Relaxed structures: Fr2AgScBr2Cl4

In Fr2AgScBr2Cl4, every Ag atom was replaced by Li, Na, K or Au. Each began in the structure of Fr2AgScBr2Cl4, and the atoms and the lattice relaxed within its symmetry.

Fr2AgScBr2Cl4 (I4/mmm), relaxed in AM05 (VASP):
{"group": "I4/mmm", "cell": {"a": 7.544, "c": 10.789}, "sites": [["Ag", "2a", 0, 0, 0], ["Br", "4e", 0, 0, 0.2508], ["Cl", "8h", 0.2325, 0.2325, 0.5], ["Fr", "4d", 0, 0.5, 0.25], ["Sc", "2b", 0, 0, 0.5]]}

Fr2AgScBr2Cl4 (I4/mmm), relaxed in r2SCAN+SOC (our DFT code):
{"group": "I4/mmm", "cell": {"a": 7.532, "c": 10.9}, "sites": [["Ag", "2a", 0, 0, 0], ["Br", "4e", 0, 0, 0.2538], ["Cl", "8h", 0.2341, 0.2341, 0.5], ["Fr", "4d", 0, 0.5, 0.25], ["Sc", "2b", 0, 0, 0.5]]}

Fr2LiScBr2Cl4 (I4/mmm), relaxed in PBEsol (our DFT code):
{"group": "I4/mmm", "cell": {"a": 7.306, "c": 10.655}, "sites": [["Br", "4e", 0, 0, 0.2513], ["Cl", "8h", 0.24, 0.24, 0.5], ["Fr", "4d", 0, 0.5, 0.25], ["Li", "2a", 0, 0, 0], ["Sc", "2b", 0, 0, 0.5]]}

Fr2LiScBr2Cl4 (I4/mmm), relaxed in AM05 (VASP):
{"group": "I4/mmm", "cell": {"a": 7.436, "c": 10.805}, "sites": [["Br", "4e", 0, 0, 0.2525], ["Cl", "8h", 0.2366, 0.2366, 0.5], ["Fr", "4d", 0, 0.5, 0.25], ["Li", "2a", 0, 0, 0], ["Sc", "2b", 0, 0, 0.5]]}

Fr2LiScBr2Cl4 (I4/mmm), relaxed in r2SCAN+SOC (our DFT code):
{"group": "I4/mmm", "cell": {"a": 7.427, "c": 10.782}, "sites": [["Br", "4e", 0, 0, 0.2515], ["Cl", "8h", 0.2382, 0.2382, 0.5], ["Fr", "4d", 0, 0.5, 0.25], ["Li", "2a", 0, 0, 0], ["Sc", "2b", 0, 0, 0.5]]}

Fr2NaScBr2Cl4 (I4/mmm), relaxed in PBEsol (our DFT code):
{"group": "I4/mmm", "cell": {"a": 7.444, "c": 11.018}, "sites": [["Br", "4e", 0, 0, 0.26], ["Cl", "8h", 0.2346, 0.2346, 0.5], ["Fr", "4d", 0, 0.5, 0.25], ["Na", "2a", 0, 0, 0], ["Sc", "2b", 0, 0, 0.5]]}

Fr2NaScBr2Cl4 (I4/mmm), relaxed in AM05 (VASP):
{"group": "I4/mmm", "cell": {"a": 7.558, "c": 11.219}, "sites": [["Br", "4e", 0, 0, 0.2624], ["Cl", "8h", 0.2322, 0.2322, 0.5], ["Fr", "4d", 0, 0.5, 0.25], ["Na", "2a", 0, 0, 0], ["Sc", "2b", 0, 0, 0.5]]}

Fr2NaScBr2Cl4 (I4/mmm), relaxed in r2SCAN+SOC (our DFT code):
{"group": "I4/mmm", "cell": {"a": 7.529, "c": 11.124}, "sites": [["Br", "4e", 0, 0, 0.2599], ["Cl", "8h", 0.2343, 0.2343, 0.5], ["Fr", "4d", 0, 0.5, 0.25], ["Na", "2a", 0, 0, 0], ["Sc", "2b", 0, 0, 0.5]]}

Fr2KScBr2Cl4 (I4/mmm), relaxed in PBEsol (our DFT code):
{"group": "I4/mmm", "cell": {"a": 7.68, "c": 11.454}, "sites": [["Br", "4e", 0, 0, 0.269], ["Cl", "8h", 0.2265, 0.2265, 0.5], ["Fr", "4d", 0, 0.5, 0.25], ["K", "2a", 0, 0, 0], ["Sc", "2b", 0, 0, 0.5]]}

Fr2KScBr2Cl4 (I4/mmm), relaxed in AM05 (VASP):
{"group": "I4/mmm", "cell": {"a": 7.811, "c": 11.666}, "sites": [["Br", "4e", 0, 0, 0.2712], ["Cl", "8h", 0.2239, 0.2239, 0.5], ["Fr", "4d", 0, 0.5, 0.25], ["K", "2a", 0, 0, 0], ["Sc", "2b", 0, 0, 0.5]]}

Fr2KScBr2Cl4 (I4/mmm), relaxed in r2SCAN+SOC (our DFT code):
{"group": "I4/mmm", "cell": {"a": 7.769, "c": 11.566}, "sites": [["Br", "4e", 0, 0, 0.2692], ["Cl", "8h", 0.226, 0.226, 0.5], ["Fr", "4d", 0, 0.5, 0.25], ["K", "2a", 0, 0, 0], ["Sc", "2b", 0, 0, 0.5]]}

Fr2AuScBr2Cl4 (I4/mmm), relaxed in PBEsol (our DFT code):
{"group": "I4/mmm", "cell": {"a": 7.818, "c": 10.293}, "sites": [["Au", "2a", 0, 0, 0], ["Br", "4e", 0, 0, 0.2366], ["Cl", "8h", 0.2204, 0.2204, 0.5], ["Fr", "4d", 0, 0.5, 0.25], ["Sc", "2b", 0, 0, 0.5]]}

Fr2AuScBr2Cl4 (I4/mmm), relaxed in AM05 (VASP):
{"group": "I4/mmm", "cell": {"a": 8.111, "c": 10.35}, "sites": [["Au", "2a", 0, 0, 0], ["Br", "4e", 0, 0, 0.2329], ["Cl", "8h", 0.2124, 0.2124, 0.5], ["Fr", "4d", 0, 0.5, 0.25], ["Sc", "2b", 0, 0, 0.5]]}

Fr2AuScBr2Cl4 (I4/mmm), relaxed in r2SCAN+SOC (our DFT code):
{"group": "I4/mmm", "cell": {"a": 7.986, "c": 10.382}, "sites": [["Au", "2a", 0, 0, 0], ["Br", "4e", 0, 0, 0.2351], ["Cl", "8h", 0.217, 0.217, 0.5], ["Fr", "4d", 0, 0.5, 0.25], ["Sc", "2b", 0, 0, 0.5]]}

Fr2NaScBr2Cl4 (I4/mmm), held on the lattice of Fr2AgScBr2Cl4, relaxed in r2SCAN (our DFT code):
{"group": "I4/mmm", "cell": {"a": 7.536, "c": 10.896}, "sites": [["Br", "4e", 0, 0, 0.2574], ["Cl", "8h", 0.2342, 0.2342, 0.5], ["Fr", "4d", 0, 0.5, 0.25], ["Na", "2a", 0, 0, 0], ["Sc", "2b", 0, 0, 0.5]]}

Fr2NaScBr2Cl4 (I4/mmm), held on the lattice of Fr2AgScBr2Cl4, relaxed in PBEsol (our DFT code):
{"group": "I4/mmm", "cell": {"a": 7.41, "c": 10.744}, "sites": [["Br", "4e", 0, 0, 0.2571], ["Cl", "8h", 0.2355, 0.2355, 0.5], ["Fr", "4d", 0, 0.5, 0.25], ["Na", "2a", 0, 0, 0], ["Sc", "2b", 0, 0, 0.5]]}

Fr2NaScBr2Cl4 (I4/mmm), held on the lattice of Fr2AgScBr2Cl4, relaxed in AM05 (VASP):
{"group": "I4/mmm", "cell": {"a": 7.568, "c": 10.747}, "sites": [["Br", "4e", 0, 0, 0.2569], ["Cl", "8h", 0.2321, 0.2321, 0.5], ["Fr", "4d", 0, 0.5, 0.25], ["Na", "2a", 0, 0, 0], ["Sc", "2b", 0, 0, 0.5]]}

Fr2NaScBr2Cl4 (I4/mmm), held on the lattice of Fr2AgScBr2Cl4, relaxed in r2SCAN+SOC (our DFT code):
{"group": "I4/mmm", "cell": {"a": 7.533, "c": 10.899}, "sites": [["Br", "4e", 0, 0, 0.2575], ["Cl", "8h", 0.2343, 0.2343, 0.5], ["Fr", "4d", 0, 0.5, 0.25], ["Na", "2a", 0, 0, 0], ["Sc", "2b", 0, 0, 0.5]]}
